Relaxed crystal structures

PrAs (Fm-3m), relaxed in PBE:
{"group": "Fm-3m", "cell": {"a": 6.089}, "sites": [["Pr", "4a", 0, 0, 0], ["As", "4b", 0.5, 0.5, 0.5]]}

CaTe (Fm-3m), relaxed in PBE:
{"group": "Fm-3m", "cell": {"a": 6.395}, "sites": [["Ca", "4a", 0, 0, 0], ["Te", "4b", 0.5, 0.5, 0.5]]}

YbTe (Fm-3m), relaxed in PBE:
{"group": "Fm-3m", "cell": {"a": 6.301}, "sites": [["Yb", "4a", 0, 0, 0], ["Te", "4b", 0.5, 0.5, 0.5]]}

DyAs (Fm-3m), relaxed in PBE:
{"group": "Fm-3m", "cell": {"a": 5.817}, "sites": [["Dy", "4a", 0, 0, 0], ["As", "4b", 0.5, 0.5, 0.5]]}

YTe (P63/mmc), relaxed in PBE:
{"group": "P6_3/mmc", "cell": {"a": 4.192, "c": 7.76}, "sites": [["Te", "2a", 0, 0, 0], ["Y", "2c", "1/3", "2/3", 0.25]]}
